Relaxed structures from a DFT study of these cases:
- an O vacancy near the interface of amorphous HfO2 on amorphous InGa3Zn2O8
- an O vacancy with added 2 H near the interface of amorphous HfO2 on amorphous InGa3Zn2O8

They can include metastable forms and reference structures, such as a clean host or a free molecule. Learned potentials proposed many of the starting structures, and made any amorphous part.

A periodic cell (Ga30H2Hf40In10O159Zn20, charge +3, net moment 1 μB), relaxed in HSE06:
261
Lattice="11 0 0 0 11 0 0 0 25.96" pbc="T T T"
O 5.964 8.59 0.376
O 0.992 1.415 0.502
Ga 1.668 9.364 0.546
Zn 7.448 2.901 0.67
O 4.412 5.617 0.662
O 0.111 8.314 0.721
O 4.07 10.846 0.67
O 8.015 10.49 0.849
O 9.688 6.178 0.874
O 3.195 8.323 0.95
In 10.204 2.544 1.32
O 1.645 5.798 1.431
Zn 4.933 1.367 1.516
H 7.332 10.771 1.473
O 7.009 5.847 1.843
In 9.82 9.877 1.925
O 6.06 2.819 2.021
Ga 0.191 6.817 1.996
Zn 6.841 7.846 2.028
O 1.1 10.334 2.02
Zn 5.412 4.697 2.141
Ga 4.394 9.582 2.053
Ga 1.537 1.193 2.294
O 8.657 3.615 2.327
O 9.743 0.899 2.484
O 3.294 1.744 2.528
O 8.661 8.204 2.482
O 0.818 3.002 2.633
Ga 8.749 5.492 2.551
In 3.108 6.731 2.656
O 5.758 10.857 2.789
O 5.019 7.895 2.902
O 1.331 7.792 3.14
O 10.495 5.659 3.308
O 4.042 4.944 3.513
Zn 7.419 2.706 3.583
Zn 2.932 3.287 3.599
O 3.327 9.855 3.592
Ga 1.368 9.559 3.827
Ga 0.287 4.163 3.986
Zn 3.895 0.592 4.104
O 10.275 9.678 4.094
O 1.238 0.67 4.207
O 8.177 6.058 4.303
Ga 6.675 10.63 4.347
In 10.107 0.842 4.548
In 8.911 8.036 4.552
O 6.906 8.875 4.733
O 7.938 0.969 4.814
Ga 5.243 7.895 4.759
O 1.86 4.41 4.893
O 3.302 7.024 4.922
O 10.23 3.032 5.016
O 6.503 3.573 5.002
O 3.539 2.068 5.265
Ga 3.464 5.246 5.373
Ga 7.13 5.192 5.503
O 5.729 6.378 5.67
O 1.523 9.319 5.686
O 5.687 0.276 5.793
In 1.808 1.233 6.167
Zn 4.996 2.951 6.183
Ga 2.676 8.098 6.271
O 4.51 8.669 6.427
O 9.636 7.916 6.467
O 10.748 0.37 6.592
Ga 7.353 1.101 6.67
Zn 10.895 9.344 6.736
Ga 10.383 3.448 6.8
O 4.082 4.559 6.946
Ga 4.728 10.379 7.096
O 7.845 5.204 7.226
O 10.463 5.175 7.332
O 3.022 0.018 7.405
O 0.955 2.667 7.382
Zn 5.639 7.152 7.425
O 6.256 2.304 7.515
O 8.995 2.367 7.501
Ga 9.063 6.607 7.627
O 8.257 10.772 7.662
O 2.022 7.366 7.784
Ga 9.796 0.731 8.172
O 7.362 7.643 8.216
Zn 0.865 5.879 8.358
O 5.809 10.462 8.527
In 7.627 3.627 8.641
O 0.418 9.781 8.661
Ga 7.424 9.428 8.801
Ga 4.173 4.668 8.889
O 4.535 6.644 8.937
Ga 2.187 10.33 8.926
Zn 1.74 2.682 9.063
Zn 5.446 1.518 9.166
O 3.747 2.857 9.175
O 10.165 6.918 9.222
Ga 2.84 7.376 9.503
O 6.001 4.628 9.644
O 3.465 9.171 9.557
O 2.354 5.444 9.654
O 1.934 0.778 9.977
O 9.852 1.028 9.99
O 7.141 2.079 10.047
Ga 10.699 8.699 10.005
O 8.915 9.365 10.064
In 6.306 6.663 10.219
O 8.834 4.194 10.403
O 6.394 8.866 10.444
O 1.326 7.843 10.618
Ga 9.527 5.89 10.687
Ga 4.827 9.874 10.694
O 4.829 0.684 10.773
O 1.088 3.146 10.79
Ga 8.27 0.989 10.991
Zn 0.427 0.472 11.093
In 3.315 1.977 11.203
O 8.133 6.907 11.172
Zn 7.199 3.538 11.497
Ga 1.832 4.776 11.462
Ga 7.928 8.872 11.631
O 3.55 3.997 11.71
O 10.936 5.331 11.711
O 0.05 9.61 11.838
O 5.06 6.663 11.885
In 10.236 3.19 12.035
O 7.691 10.736 12.186
O 4.455 9.329 12.376
O 8.331 2.162 12.472
Ga 4.734 5.039 12.547
Ga 1.123 8.05 12.489
O 10.955 1.318 12.787
O 2.106 6.33 12.825
O 2.799 0.953 12.922
O 6.291 4.184 12.998
Zn 5.684 8.062 13.157
O 1.286 3.75 13.313
O 7.57 8.32 13.324
O 10.595 7.412 13.421
Zn 10.393 10.457 13.448
Zn 3.426 10.233 13.601
O 9.718 4.211 13.868
Hf 0.261 5.529 13.884
Hf 7.432 0.851 14.061
Hf 1.525 1.951 14.062
O 2.089 8.624 14.062
O 4.349 5.233 14.406
Zn 8.925 7.53 14.416
O 5.738 2.079 14.705
Hf 3.206 6.919 14.672
O 8.947 10.728 14.71
Hf 5.846 4.059 15.036
O 4.948 7.936 14.953
O 0.582 10.88 15.049
O 6.132 10.648 15.201
O 1.72 5.653 15.348
O 8.458 2.169 15.351
O 2.991 2.39 15.477
O 3.335 10.553 15.513
O 0.327 2.317 15.692
O 7.428 5.07 15.689
O 10.173 5.925 15.673
Hf 9.249 4.071 15.874
Hf 9.957 0.9 16.077
Hf 4.611 0.989 16.054
O 8.033 7.941 16.063
Hf 1.614 9.483 16.105
Hf 6.218 8.883 16.327
O 2.745 7.664 16.57
O 0.063 8.136 16.663
Hf 0.782 6.233 17.041
Hf 1.856 2.985 17.114
O 5.495 4.05 17.079
O 0.04 4.12 17.14
O 5.968 1.238 17.541
O 5.595 7.203 17.53
O 10.185 10.431 17.461
Hf 9.203 8.57 17.604
O 3.54 1.879 17.845
O 8.545 4.343 17.84
Hf 6.897 5.601 17.787
O 5.001 9.72 17.834
O 7.557 9.764 17.766
O 9.589 1.89 17.878
O 2.206 10.023 17.9
O 2.283 4.809 17.969
Hf 3.792 8.065 18.367
O 1.099 1.711 18.501
O 8.323 6.94 18.612
Hf 5.323 2.832 18.758
O 10.88 5.783 18.899
O 1.77 7.476 18.947
Hf 10.148 3.691 18.951
Hf 6.466 10.945 19.086
Hf 2.73 0.483 19.233
Hf 10.156 0.453 19.211
O 6.291 4.699 19.541
O 10.242 8.516 19.46
O 3.95 6.392 19.595
O 7.003 2.148 19.692
Hf 1.899 5.576 19.849
O 4.678 0.936 19.938
O 8.407 10.816 20.022
O 3.358 9.372 20.056
Hf 9.556 6.697 20.228
O 0.847 10.776 20.156
O 0.86 3.858 20.281
O 4.201 3.45 20.362
Hf 1.138 8.779 20.388
O 9.929 2.105 20.466
O 9.097 4.679 20.519
O 6.184 9.686 20.72
O 2.405 1.538 21.087
Hf 7.608 3.442 21.121
Hf 4.805 5.306 21.137
O 0.447 6.846 21.237
O 8.235 7.659 21.442
Hf 0.633 2.27 21.52
O 2.747 5.617 21.701
Hf 8.102 9.695 21.699
Hf 4.505 9.05 21.829
Hf 4.197 1.963 21.903
O 5.283 7.142 21.974
O 10.205 9.614 21.959
O 6.722 4.997 22.064
O 2.345 8.479 22.098
O 6.259 2.06 22.206
O 4.364 10.925 22.525
O 4.342 3.928 22.827
Hf 1.665 6.804 22.948
O 8.591 2.981 22.964
Hf 7.148 6.819 22.987
O 0.627 3.535 23.058
O 6.8 8.873 23.166
O 0.437 1.018 23.273
O 8.223 0.005 23.352
O 9.145 6.076 23.449
Hf 10.929 10.088 23.703
O 3.245 1.646 23.95
Hf 7.152 1.641 23.854
Hf 9.9 4.268 23.9
O 0.448 8.152 23.922
O 4.21 8.827 24.067
O 5.8 6.046 24.524
O 2.994 6.29 24.507
O 0.402 5.765 24.559
Hf 3.919 10.8 24.558
Hf 1.385 2.197 24.711
H 7.412 4.116 24.682
Hf 4.514 4.331 24.719
O 6.022 0.183 24.776
O 1.837 10.26 24.899
O 5.969 3.005 25.015
O 7.928 7.544 24.994
O 9.515 9.473 24.977
Hf 7.4 9.606 25.007
Hf 9.977 7.329 25.111
O 8.148 4.338 25.276
O 10.691 3.318 25.447
O 2.638 3.738 25.361
Hf 4.49 7.426 25.496
Ga 1.808 5.322 25.689
Zn 7.315 5.986 25.95

A periodic cell (Ga30H2Hf40In10O159Zn20, charge +2), relaxed in HSE06:
261
Lattice="11 0 0 0 11 0 0 0 25.96" pbc="T T T"
O 5.899 8.64 0.397
O 0.863 1.348 0.476
Ga 1.681 9.385 0.542
Zn 7.4 3.005 0.603
O 0.098 8.366 0.746
O 4.065 10.86 0.675
O 4.427 5.681 0.754
O 9.794 6.176 0.888
O 3.188 8.325 0.914
O 8.007 10.368 0.915
In 10.15 2.49 1.297
O 1.621 5.752 1.417
Zn 4.951 1.39 1.47
H 7.33 10.676 1.534
O 7.073 5.797 1.761
Zn 6.879 7.778 1.915
O 6.105 2.8 2.035
Ga 0.232 6.829 2.027
Ga 4.477 9.538 1.986
In 9.834 9.829 1.951
O 1.147 10.332 2.042
Zn 5.476 4.686 2.148
Ga 1.521 1.193 2.267
O 8.701 3.593 2.345
O 9.735 0.856 2.493
O 3.285 1.748 2.474
Ga 8.791 5.479 2.519
In 3.185 6.657 2.533
O 8.681 8.13 2.486
O 0.806 2.984 2.592
O 5.784 10.865 2.788
O 5.067 7.849 2.873
O 1.428 7.763 3.112
O 10.517 5.662 3.34
O 4.088 4.901 3.517
Zn 7.459 2.681 3.573
Zn 2.966 3.26 3.589
O 3.4 9.817 3.561
Ga 1.46 9.526 3.801
Zn 3.924 0.574 4.02
Ga 0.303 4.137 3.961
O 10.297 9.631 4.102
O 1.266 0.66 4.202
O 8.173 6.018 4.279
Ga 6.691 10.609 4.347
In 10.134 0.8 4.544
In 8.902 7.995 4.549
Ga 5.254 7.861 4.726
O 6.915 8.857 4.747
O 7.969 0.938 4.822
O 1.884 4.364 4.872
O 3.335 6.997 4.909
O 10.265 2.998 5.008
O 6.543 3.531 5.011
O 3.589 2.022 5.23
Ga 3.483 5.222 5.349
Ga 7.147 5.162 5.496
O 5.755 6.358 5.667
O 1.564 9.297 5.666
O 5.734 0.254 5.816
In 1.847 1.218 6.144
Zn 5.026 2.918 6.166
Ga 2.705 8.064 6.256
O 4.531 8.648 6.423
O 9.652 7.887 6.462
O 10.772 0.342 6.591
Ga 7.375 1.077 6.667
Zn 10.92 9.32 6.695
Ga 10.414 3.417 6.788
O 4.095 4.524 6.929
Ga 4.75 10.356 7.09
O 7.867 5.181 7.223
O 10.485 5.143 7.331
O 3.045 0.005 7.404
O 0.991 2.642 7.371
Zn 5.658 7.148 7.408
O 6.28 2.284 7.521
O 9.027 2.343 7.506
Ga 9.084 6.58 7.622
O 8.271 10.752 7.678
O 2.036 7.35 7.776
Ga 9.821 0.699 8.172
O 7.377 7.621 8.223
Zn 0.885 5.857 8.35
O 5.813 10.43 8.542
In 7.652 3.602 8.638
O 0.432 9.757 8.649
Ga 7.44 9.407 8.808
Ga 4.197 4.649 8.866
O 4.55 6.624 8.923
Ga 2.2 10.312 8.915
Zn 1.756 2.66 9.059
Zn 5.463 1.5 9.165
O 3.763 2.845 9.178
O 10.181 6.893 9.217
Ga 2.853 7.357 9.495
O 6.021 4.61 9.632
O 3.472 9.152 9.563
O 2.368 5.43 9.652
O 1.947 0.758 9.974
O 9.87 1.001 9.993
Ga 10.717 8.679 9.997
O 7.16 2.058 10.053
O 8.935 9.336 10.072
In 6.322 6.646 10.206
O 8.851 4.171 10.407
O 6.415 8.847 10.452
O 1.336 7.825 10.618
Ga 9.543 5.869 10.685
Ga 4.846 9.86 10.686
O 4.838 0.672 10.772
O 1.107 3.13 10.788
Ga 8.29 0.969 10.998
Zn 0.446 0.452 11.099
In 3.325 1.965 11.205
O 8.146 6.881 11.171
Zn 7.212 3.518 11.5
Ga 1.845 4.763 11.459
Ga 7.948 8.845 11.64
O 3.557 3.985 11.718
O 10.952 5.314 11.712
O 0.066 9.597 11.846
O 5.08 6.651 11.878
In 10.252 3.172 12.043
O 7.715 10.713 12.195
O 4.484 9.323 12.377
O 8.343 2.143 12.478
Ga 4.745 5.033 12.546
Ga 1.132 8.037 12.492
O 10.968 1.302 12.789
O 2.116 6.316 12.83
O 2.808 0.943 12.924
O 6.292 4.162 12.995
Zn 5.701 8.047 13.163
O 1.291 3.731 13.321
O 7.592 8.29 13.332
O 10.604 7.397 13.421
Zn 10.4 10.444 13.456
Zn 3.447 10.222 13.599
O 9.726 4.2 13.869
Hf 0.272 5.516 13.887
Hf 7.439 0.837 14.074
Hf 1.536 1.933 14.077
O 2.103 8.615 14.06
O 4.356 5.23 14.403
Zn 8.936 7.501 14.448
O 5.743 2.065 14.715
Hf 3.211 6.914 14.684
O 8.957 10.721 14.723
Hf 5.846 4.049 15.042
O 4.954 7.93 14.956
O 0.588 10.875 15.056
O 6.143 10.638 15.215
O 8.463 2.159 15.358
O 1.72 5.651 15.359
O 2.996 2.386 15.487
O 3.345 10.549 15.506
O 0.336 2.306 15.705
O 7.428 5.065 15.678
O 10.166 5.926 15.666
Hf 9.244 4.067 15.877
Hf 9.962 0.894 16.097
Hf 4.612 0.985 16.072
O 8.03 7.933 16.086
Hf 1.622 9.48 16.115
Hf 6.218 8.876 16.35
O 2.747 7.665 16.579
O 0.06 8.137 16.672
Hf 1.854 2.989 17.128
O 5.49 4.036 17.07
O 0.03 4.122 17.141
Hf 0.771 6.231 17.053
O 5.582 7.198 17.538
O 10.18 10.429 17.482
O 5.968 1.231 17.558
Hf 9.201 8.565 17.635
O 8.534 4.336 17.832
Hf 6.896 5.606 17.799
O 5 9.715 17.85
O 7.553 9.756 17.79
O 3.537 1.883 17.857
O 9.585 1.887 17.89
O 2.219 10.056 17.886
O 2.264 4.815 17.986
Hf 3.78 8.069 18.388
O 1.096 1.726 18.516
O 8.313 6.934 18.633
Hf 5.323 2.835 18.768
O 10.857 5.791 18.9
Hf 10.135 3.697 18.962
O 1.755 7.493 18.955
Hf 6.46 10.941 19.114
Hf 10.149 0.453 19.238
Hf 2.713 0.493 19.26
O 6.26 4.71 19.52
O 10.231 8.508 19.48
O 3.93 6.406 19.613
O 6.991 2.144 19.72
Hf 1.872 5.596 19.873
O 4.667 0.936 19.951
O 8.4 10.818 20.046
O 3.335 9.381 20.068
O 0.842 10.76 20.158
O 0.831 3.881 20.31
Hf 9.546 6.698 20.271
O 4.203 3.445 20.369
Hf 1.128 8.762 20.434
O 9.926 2.112 20.473
O 9.071 4.68 20.506
O 6.173 9.689 20.743
O 2.381 1.563 21.113
Hf 4.791 5.301 21.148
Hf 7.611 3.42 21.161
O 0.447 6.834 21.251
O 8.216 7.672 21.459
Hf 0.609 2.31 21.565
O 2.729 5.586 21.702
Hf 8.078 9.715 21.742
Hf 4.203 1.964 21.914
Hf 4.475 9.042 21.852
O 6.714 5 22.047
O 5.271 7.141 21.982
O 10.189 9.604 21.974
O 2.347 8.448 22.116
O 6.257 2.101 22.269
O 4.374 10.931 22.525
O 4.325 3.916 22.838
O 8.639 2.95 22.935
Hf 1.7 6.746 23.031
Hf 7.13 6.809 23.006
O 0.595 3.472 23.169
O 6.793 8.856 23.201
O 0.419 0.985 23.265
O 8.158 0.037 23.377
O 9.123 6.084 23.44
Hf 10.941 10.062 23.711
O 3.241 1.634 23.947
Hf 7.16 1.743 23.95
Hf 9.774 4.29 24.012
O 0.483 8.152 23.96
O 4.204 8.851 24.059
O 3.102 6.24 24.416
O 0.384 5.789 24.527
O 5.796 6.034 24.537
Hf 3.96 10.804 24.568
Hf 1.405 2.112 24.692
Hf 4.432 4.359 24.728
O 6.031 0.212 24.818
O 1.849 10.307 24.905
O 9.5 9.471 24.952
Hf 7.386 9.619 25.022
O 5.854 2.982 25.11
Hf 9.975 7.345 25.137
O 7.921 7.525 25.063
O 8.313 4.24 25.345
O 2.619 3.691 25.403
Hf 4.444 7.392 25.461
O 10.925 3.536 25.62
Zn 7.333 5.792 25.822
H 8.387 1.759 25.892
Ga 1.317 4.888 25.857

A periodic cell (Ga30H2Hf40In10O159Zn20), relaxed in HSE06:
261
Lattice="11 0 0 0 11 0 0 0 25.96" pbc="T T T"
O 6.158 8.413 0.034
Ga 0.889 4.861 0.133
O 0.651 1.335 0.392
Ga 1.77 9.409 0.553
O 4.396 0.026 0.66
O 4.424 5.788 0.732
H 7.077 1.844 0.761
O 0.402 8.171 0.838
O 10.245 5.873 0.866
O 3.382 8.499 0.912
Zn 4.915 1.927 1.006
In 9.743 2.445 1.072
O 7.833 9.841 1.185
O 1.771 5.546 1.639
Zn 7.339 0.605 1.719
O 7.146 5.906 1.67
Zn 7.064 7.957 1.769
In 9.857 9.74 1.836
O 1.043 10.393 1.966
Ga 1.384 1.319 2.147
O 3.092 2.061 2.131
Zn 5.563 4.762 2.072
Ga 4.502 9.815 2.102
Ga 0.418 6.785 2.234
O 9.329 0.811 2.392
O 0.503 3.018 2.394
O 8.745 3.718 2.434
O 9.03 7.735 2.394
O 5.661 2.884 2.509
Ga 8.838 5.606 2.542
In 3.362 6.854 2.468
Zn 2.655 3.871 2.698
O 5.172 8.107 2.866
O 5.86 0.039 2.98
O 1.621 7.884 3.139
O 4.118 5.082 3.405
Zn 7.314 2.997 3.477
O 10.546 5.742 3.5
O 3.36 10.267 3.464
Zn 4.142 1.202 3.615
Ga 1.543 9.71 3.739
Ga 0.167 4.06 3.896
O 10.238 9.654 3.995
O 1.132 0.766 4.083
O 8.148 6.038 4.306
In 10.049 0.807 4.475
In 9.002 7.962 4.513
Ga 6.734 10.628 4.528
O 1.881 4.281 4.563
Ga 5.377 7.865 4.721
O 7.04 8.853 4.709
O 3.411 6.985 4.927
O 8.033 0.895 4.979
O 10.226 2.968 5.028
O 6.667 3.527 5.182
Ga 3.402 5.133 5.188
O 3.683 1.968 5.276
Ga 7.199 5.192 5.584
O 1.602 9.362 5.591
O 5.846 6.417 5.72
O 5.851 0.264 5.998
In 1.903 1.253 6.003
Zn 5.046 2.935 6.172
Ga 2.739 8.101 6.187
O 4.564 8.719 6.373
O 9.72 7.904 6.453
O 10.778 0.346 6.564
Zn 10.971 9.359 6.659
Ga 7.442 1.149 6.762
Ga 10.433 3.401 6.794
O 4.025 4.554 6.84
Ga 4.728 10.409 7.131
O 1.04 2.644 7.306
O 10.53 5.149 7.286
O 7.927 5.216 7.302
O 3.01 0.022 7.396
Zn 5.65 7.25 7.415
O 6.293 2.337 7.595
O 9.068 2.345 7.579
Ga 9.115 6.626 7.627
O 2.017 7.455 7.736
O 8.273 10.793 7.812
Ga 9.892 0.659 8.198
O 7.392 7.67 8.224
Zn 0.914 5.9 8.276
O 5.75 10.402 8.64
In 7.668 3.621 8.686
O 0.391 9.811 8.662
Ga 4.189 4.686 8.771
O 4.531 6.676 8.892
Ga 7.433 9.432 8.857
Ga 2.177 10.35 8.9
Zn 1.762 2.662 9.013
Zn 5.462 1.557 9.198
O 3.752 2.892 9.156
O 10.188 6.897 9.217
Ga 2.839 7.404 9.459
O 5.992 4.651 9.563
O 2.361 5.475 9.597
O 3.431 9.193 9.591
O 1.937 0.789 9.973
O 9.897 1.004 10.033
Ga 10.715 8.691 10.007
O 7.17 2.073 10.108
O 8.941 9.325 10.125
In 6.31 6.651 10.187
O 8.858 4.164 10.45
O 6.417 8.835 10.483
O 1.323 7.826 10.609
Ga 9.546 5.869 10.684
Ga 4.859 9.903 10.657
O 4.821 0.723 10.787
O 1.116 3.16 10.758
Ga 8.303 0.946 11.009
Zn 0.471 0.445 11.134
In 3.299 2.008 11.198
O 8.136 6.859 11.169
Ga 1.838 4.818 11.398
Zn 7.256 3.482 11.58
O 3.524 4.023 11.701
O 10.965 5.325 11.699
Ga 7.945 8.814 11.67
O 5.085 6.663 11.872
O 0.084 9.598 11.851
In 10.29 3.143 12.036
O 7.689 10.694 12.2
O 4.512 9.375 12.369
O 8.379 2.099 12.506
Ga 4.732 5.046 12.529
Ga 1.128 8.033 12.494
O 0.003 1.291 12.828
O 2.1 6.317 12.817
O 2.822 0.955 12.919
O 6.225 4.104 12.991
Zn 5.686 8.065 13.167
O 1.279 3.719 13.345
O 10.59 7.402 13.419
O 7.59 8.256 13.358
Zn 10.391 10.412 13.462
Zn 3.448 10.223 13.611
O 9.71 4.186 13.822
Hf 0.25 5.512 13.874
Hf 7.428 0.795 14.081
Hf 1.585 1.945 14.101
O 2.11 8.606 14.052
O 4.298 5.226 14.375
Zn 8.922 7.473 14.504
O 5.746 2.008 14.723
Hf 3.184 6.912 14.697
O 8.929 10.664 14.722
O 4.93 7.919 14.953
Hf 5.727 3.995 15.055
O 0.529 10.752 15.059
O 8.497 2.113 15.336
O 6.134 10.598 15.255
O 1.667 5.669 15.357
O 3.059 2.43 15.502
O 3.293 10.572 15.514
O 7.327 5.022 15.614
O 10.089 5.916 15.629
O 0.442 2.146 15.771
Hf 9.139 4.066 15.819
Hf 9.96 0.819 16.097
Hf 4.623 0.946 16.115
O 7.97 7.849 16.141
Hf 1.586 9.429 16.145
Hf 6.181 8.831 16.396
O 2.728 7.658 16.588
O 0.013 8.076 16.705
O 5.412 3.943 17.045
O 10.967 4.072 17.063
Hf 0.686 6.164 17.069
Hf 1.849 2.944 17.157
O 10.124 10.35 17.488
O 5.992 1.208 17.598
O 5.506 7.18 17.555
O 8.454 4.246 17.745
Hf 9.15 8.457 17.723
Hf 6.855 5.596 17.801
O 3.526 1.831 17.882
O 9.555 1.807 17.877
O 4.95 9.72 17.859
O 7.502 9.657 17.864
O 2.184 10.028 17.899
O 2.186 4.793 17.991
Hf 3.699 8.068 18.423
O 1.084 1.714 18.561
O 8.26 6.811 18.678
Hf 5.303 2.809 18.8
Hf 10.07 3.616 18.911
O 10.767 5.723 18.911
O 1.674 7.483 18.98
Hf 10.117 0.393 19.232
Hf 6.426 10.905 19.163
Hf 2.722 0.443 19.307
O 6.107 4.729 19.428
O 10.144 8.386 19.524
O 3.841 6.399 19.625
O 6.928 2.078 19.835
Hf 1.794 5.59 19.894
O 4.668 0.896 19.972
O 3.324 9.394 20.083
O 8.382 10.774 20.061
O 0.814 10.75 20.171
O 0.773 3.848 20.298
O 8.913 4.495 20.34
O 9.92 2.035 20.444
O 4.213 3.393 20.426
Hf 9.478 6.476 20.441
Hf 0.976 8.738 20.493
O 6.151 9.687 20.825
O 2.425 1.524 21.137
Hf 4.732 5.293 21.144
Hf 7.591 3.259 21.303
O 0.41 6.752 21.264
O 8.064 7.622 21.316
Hf 0.624 2.228 21.496
O 2.667 5.565 21.713
Hf 8.089 9.577 21.704
Hf 4.425 9.031 21.877
O 10.295 9.401 21.863
Hf 4.247 1.975 22.006
O 6.623 4.899 21.981
O 5.259 7.136 21.981
O 2.314 8.413 22.099
O 6.255 2.171 22.604
O 9.099 5.724 22.633
O 4.387 10.952 22.567
O 8.723 2.741 22.906
O 4.23 3.943 22.871
Hf 7.179 6.669 22.949
Hf 1.651 6.753 23.037
O 0.546 3.408 23.094
O 0.45 0.903 23.217
O 6.943 8.731 23.292
O 8.664 10.616 23.39
Hf 10.661 10.119 23.655
Hf 9.746 4.241 23.799
O 3.222 1.68 24.006
O 0.423 8.221 23.963
O 4.212 8.911 24.024
Hf 7.145 2.18 24.449
O 3.094 6.324 24.372
O 0.3 5.784 24.452
O 5.78 5.968 24.485
Hf 3.986 10.846 24.596
Hf 1.32 2.119 24.679
Hf 4.151 4.462 24.743
O 6.342 0.273 24.768
O 8.303 7.037 24.807
O 8.086 3.989 25.007
Hf 7.534 9.669 25.015
O 2.003 10.377 24.992
Hf 10.2 7.358 25.327
O 5.449 3.026 25.358
O 2.348 3.808 25.438
Hf 4.552 7.436 25.379
O 9.644 9.437 25.39
H 8.885 1.529 25.451
O 10.734 3.498 25.509
Zn 7.29 5.553 25.764
